Relaxed structures: Fm-3m SrO(100) on I4/mmm Sr4P2O(001)

9 cells of SrO(100) on 5 of Sr4P2O(001), with [01-1] along [2-10]; the film is strained by −1.8% and −1.8% in the plane and +1.2% along its normal. The learned potential PET-MAD placed the film on the substrate, for up to three pairs of terminations. DFT then relaxed up to 6 Å on each side of the interface, with the rest of the substrate held and the rest of the film rigid, and the same atoms of each slab alone.

The interface (78 O, 30 P and 123 Sr atoms), relaxed in r2SCAN+rVV10:
231
Lattice="4.796 9.592 0 -9.592 4.796 0 0 0 53.76" pbc="T T F"
Sr 0.003 0.01 6.995
Sr -4.793 4.806 6.995
Sr 0.003 4.806 6.995
Sr -4.793 9.601 6.995
Sr 0.003 9.601 6.995
P -2.405 2.393 7.562
P -7.2 7.189 7.562
P -2.404 7.189 7.562
P 2.391 7.189 7.562
P -2.405 11.985 7.562
O -4.797 4.795 9.588
O -0.001 4.795 9.588
O -4.797 9.591 9.588
O -0.001 9.591 9.588
O 4.795 9.591 9.588
Sr -0.003 2.398 9.708
Sr -7.195 4.796 9.705
Sr -2.399 4.796 9.705
Sr 2.397 4.796 9.705
Sr -4.799 7.194 9.708
Sr -0.003 7.194 9.708
Sr -2.399 9.592 9.705
Sr 2.397 9.592 9.705
Sr -4.799 11.99 9.708
Sr -0.003 11.99 9.708
P -2.398 2.398 11.916
P -7.194 7.194 11.916
P -2.398 7.194 11.916
P 2.398 7.194 11.916
P -2.398 11.99 11.916
Sr 0 0 12.552
Sr -4.796 4.796 12.552
Sr 0 4.796 12.552
Sr -4.796 9.592 12.552
Sr 0 9.592 12.552
Sr -2.398 2.398 14.944
Sr -7.194 7.194 14.944
Sr -2.398 7.194 14.944
Sr 2.398 7.194 14.944
Sr -2.398 11.99 14.944
P 0 0 15.58
P -4.796 4.796 15.58
P 0 4.796 15.58
P -4.796 9.592 15.58
P 0 9.592 15.58
Sr -4.796 2.398 17.735
O -2.398 2.398 17.735
Sr 0 2.398 17.735
Sr -7.194 4.796 17.735
Sr -2.398 4.796 17.735
Sr 2.398 4.796 17.735
O -7.194 7.194 17.735
Sr -4.796 7.194 17.735
O -2.398 7.194 17.735
Sr 0 7.194 17.735
O 2.398 7.194 17.735
Sr -2.398 9.592 17.735
Sr 2.398 9.592 17.735
Sr -4.796 11.99 17.735
O -2.398 11.99 17.735
P 0 0 19.889
P -4.796 4.796 19.889
P 0 4.796 19.889
P -4.796 9.592 19.889
P 0 9.592 19.889
Sr -2.398 2.398 20.526
Sr -7.194 7.194 20.526
Sr -2.398 7.194 20.526
Sr 2.398 7.194 20.526
Sr -2.398 11.99 20.526
Sr 0 0 22.917
Sr -4.796 4.796 22.917
Sr 0 4.796 22.917
Sr -4.796 9.592 22.917
Sr 0 9.592 22.917
P -2.398 2.398 23.554
P -7.194 7.194 23.554
P -2.398 7.194 23.554
P 2.398 7.194 23.554
P -2.398 11.99 23.554
Sr -7.161 4.84 25.592
Sr -2.435 9.547 25.599
Sr -4.843 12.024 25.591
Sr 0.042 11.956 25.596
Sr -0.07 2.393 25.708
O -0.002 4.795 25.701
Sr -2.406 4.864 25.699
Sr 0.07 7.199 25.696
Sr -7.19 9.518 25.707
O -9.567 4.801 25.777
O -4.793 4.768 25.789
O -4.803 9.619 25.777
O -0.03 9.588 25.809
Sr -4.794 7.195 26.09
Sr 2.398 9.594 26.09
P -2.404 11.991 27.761
P -2.377 2.477 27.941
P 2.366 7.122 27.933
P -7.262 7.214 27.943
P -2.313 7.163 27.931
Sr -0.022 4.811 28.39
Sr -4.743 4.208 28.476
Sr -8.994 4.861 28.478
Sr -0.586 9.522 28.469
Sr -4.874 10.205 28.484
O -0.04 4.811 30.9
Sr -2.439 11.999 30.947
O -4.87 3.382 30.971
O -8.213 4.775 30.963
O -1.476 9.638 30.983
O -4.804 11.032 30.967
Sr 0.786 2.427 31.112
Sr -2.427 3.975 31.115
Sr 2.341 5.651 31.111
Sr -0.892 7.198 31.11
Sr -5.732 5.765 31.22
Sr -3.968 8.65 31.236
Sr 3.784 8.735 31.212
Sr 0.899 10.499 31.243
O -1.544 1.556 31.441
O -3.311 6.301 31.429
O -6.387 8.115 31.437
O 1.438 8.075 31.423
Sr -4.862 3.254 33.717
Sr -8.083 4.796 33.711
Sr -0.048 4.814 33.738
O -5.714 5.599 33.746
O 3.956 8.741 33.741
O -3.982 8.819 33.747
Sr -1.614 9.623 33.717
Sr -4.831 11.173 33.712
O -2.447 12.007 33.676
Sr -1.615 1.618 33.817
O 0.771 2.43 33.751
O -2.431 3.991 33.752
O 2.332 5.637 33.75
Sr -3.246 6.378 33.812
O -0.873 7.192 33.752
Sr -6.449 8.04 33.815
Sr 1.517 8.007 33.809
O 0.737 10.474 33.752
O -1.65 1.615 36.357
Sr 0.748 2.414 36.357
O -4.847 3.214 36.357
Sr -2.449 4.013 36.357
O -8.044 4.812 36.357
O -0.051 4.812 36.357
Sr -5.646 5.612 36.357
Sr 2.347 5.612 36.357
O -3.248 6.411 36.357
Sr -0.85 7.21 36.357
O -6.446 8.01 36.357
O 1.547 8.01 36.357
Sr -4.048 8.809 36.357
Sr 3.945 8.809 36.357
O -1.65 9.608 36.357
Sr 0.748 10.408 36.357
O -4.847 11.207 36.357
Sr -2.449 12.006 36.357
Sr -1.65 1.615 38.963
O 0.748 2.414 38.963
Sr -4.847 3.214 38.963
O -2.449 4.013 38.963
Sr -8.044 4.812 38.963
Sr -0.051 4.812 38.963
O -5.646 5.612 38.963
O 2.347 5.612 38.963
Sr -3.248 6.411 38.963
O -0.85 7.21 38.963
Sr -6.446 8.01 38.963
Sr 1.547 8.01 38.963
O -4.048 8.809 38.963
O 3.945 8.809 38.963
Sr -1.65 9.608 38.963
O 0.748 10.408 38.963
Sr -4.847 11.207 38.963
O -2.449 12.006 38.963
O -1.65 1.615 41.568
Sr 0.748 2.414 41.568
O -4.847 3.214 41.568
Sr -2.449 4.013 41.568
O -8.044 4.812 41.568
O -0.051 4.812 41.568
Sr -5.646 5.612 41.568
Sr 2.347 5.612 41.568
O -3.248 6.411 41.568
Sr -0.85 7.21 41.568
O -6.446 8.01 41.568
O 1.547 8.01 41.568
Sr -4.048 8.809 41.568
Sr 3.945 8.809 41.568
O -1.65 9.608 41.568
Sr 0.748 10.408 41.568
O -4.847 11.207 41.568
Sr -2.449 12.006 41.568
Sr -1.649 1.617 44.173
O 0.748 2.415 44.167
Sr -4.847 3.215 44.173
O -2.449 4.013 44.167
Sr -8.044 4.814 44.173
Sr -0.051 4.814 44.173
O -5.646 5.612 44.167
O 2.347 5.612 44.167
Sr -3.248 6.413 44.173
O -0.851 7.211 44.167
Sr -6.445 8.011 44.173
Sr 1.548 8.011 44.173
O -4.048 8.809 44.167
O 3.946 8.809 44.167
Sr -1.65 9.61 44.173
O 0.748 10.408 44.167
Sr -4.847 11.209 44.173
O -2.449 12.007 44.167
O -1.649 1.61 46.674
O -4.846 3.209 46.674
O -8.043 4.807 46.674
O -0.05 4.807 46.674
O -3.247 6.406 46.674
O -6.445 8.005 46.674
O 1.549 8.005 46.674
O -1.649 9.603 46.674
O -4.846 11.202 46.674
Sr 0.748 2.414 46.755
Sr -2.449 4.013 46.755
Sr -5.646 5.612 46.755
Sr 2.347 5.612 46.755
Sr -0.85 7.21 46.755
Sr -4.048 8.809 46.755
Sr 3.946 8.809 46.755
Sr 0.748 10.408 46.755
Sr -2.449 12.006 46.755

The strained slab of Fm-3m SrO(100) alone (63 O and 63 Sr atoms), relaxed in r2SCAN+rVV10:
126
Lattice="4.796 9.592 0 -9.592 4.796 0 0 0 28.8" pbc="T T F"
Sr 0.743 2.415 6.628
Sr -2.455 4.014 6.628
Sr -5.652 5.612 6.628
Sr 2.341 5.612 6.628
Sr -0.856 7.211 6.628
Sr -4.053 8.81 6.628
Sr 3.94 8.81 6.628
Sr 0.743 10.408 6.628
Sr -2.455 12.007 6.628
O -1.655 1.615 6.692
O -4.852 3.213 6.692
O -8.05 4.812 6.692
O -0.056 4.812 6.692
O -3.254 6.411 6.692
O -6.451 8.009 6.692
O 1.542 8.009 6.692
O -1.655 9.608 6.692
O -4.852 11.207 6.692
Sr -1.655 1.616 9.202
O 0.743 2.415 9.175
Sr -4.853 3.215 9.202
O -2.455 4.014 9.175
Sr -8.05 4.814 9.202
Sr -0.057 4.814 9.202
O -5.652 5.612 9.175
O 2.341 5.612 9.175
Sr -3.254 6.412 9.202
O -0.856 7.211 9.175
Sr -6.451 8.011 9.202
Sr 1.542 8.011 9.202
O -4.053 8.81 9.175
O 3.94 8.81 9.175
Sr -1.655 9.61 9.202
O 0.743 10.409 9.175
Sr -4.853 11.208 9.202
O -2.455 12.007 9.175
O -1.655 1.616 11.795
Sr 0.743 2.416 11.795
O -4.853 3.215 11.795
Sr -2.455 4.014 11.795
O -8.05 4.814 11.795
O -0.057 4.814 11.795
Sr -5.652 5.613 11.795
Sr 2.341 5.613 11.795
O -3.254 6.412 11.795
Sr -0.856 7.212 11.795
O -6.451 8.011 11.795
O 1.542 8.011 11.795
Sr -4.053 8.81 11.795
Sr 3.94 8.81 11.795
O -1.655 9.61 11.795
Sr 0.743 10.409 11.795
O -4.853 11.208 11.795
Sr -2.455 12.008 11.795
Sr -1.655 1.616 14.4
O 0.743 2.416 14.4
Sr -4.853 3.215 14.4
O -2.455 4.014 14.4
Sr -8.05 4.814 14.4
Sr -0.057 4.814 14.4
O -5.652 5.613 14.4
O 2.341 5.613 14.4
Sr -3.254 6.412 14.4
O -0.856 7.212 14.4
Sr -6.451 8.011 14.4
Sr 1.542 8.011 14.4
O -4.053 8.81 14.4
O 3.94 8.81 14.4
Sr -1.655 9.61 14.4
O 0.743 10.409 14.4
Sr -4.853 11.208 14.4
O -2.455 12.008 14.4
O -1.655 1.616 17.005
Sr 0.743 2.416 17.005
O -4.853 3.215 17.005
Sr -2.455 4.014 17.005
O -8.05 4.814 17.005
O -0.057 4.814 17.005
Sr -5.652 5.613 17.005
Sr 2.341 5.613 17.005
O -3.254 6.412 17.005
Sr -0.856 7.212 17.005
O -6.451 8.011 17.005
O 1.542 8.011 17.005
Sr -4.053 8.81 17.005
Sr 3.94 8.81 17.005
O -1.655 9.61 17.005
Sr 0.743 10.409 17.005
O -4.853 11.208 17.005
Sr -2.455 12.008 17.005
Sr -1.655 1.618 19.61
O 0.743 2.416 19.605
Sr -4.852 3.217 19.61
O -2.455 4.015 19.605
Sr -8.05 4.816 19.61
Sr -0.056 4.816 19.61
O -5.652 5.614 19.605
O 2.341 5.614 19.605
Sr -3.254 6.414 19.61
O -0.856 7.212 19.605
Sr -6.451 8.013 19.61
Sr 1.542 8.013 19.61
O -4.053 8.811 19.605
O 3.94 8.811 19.605
Sr -1.655 9.611 19.61
O 0.743 10.41 19.605
Sr -4.852 11.21 19.61
O -2.455 12.008 19.605
O -1.654 1.611 22.111
O -4.851 3.21 22.111
O -8.049 4.809 22.111
O -0.055 4.809 22.111
O -3.253 6.407 22.111
O -6.45 8.006 22.111
O 1.543 8.006 22.111
O -1.654 9.605 22.111
O -4.851 11.203 22.111
Sr 0.743 2.416 22.193
Sr -2.454 4.014 22.193
Sr -5.652 5.613 22.193
Sr 2.342 5.613 22.193
Sr -0.856 7.212 22.193
Sr -4.053 8.81 22.193
Sr 3.94 8.81 22.193
Sr 0.743 10.409 22.193
Sr -2.454 12.008 22.193
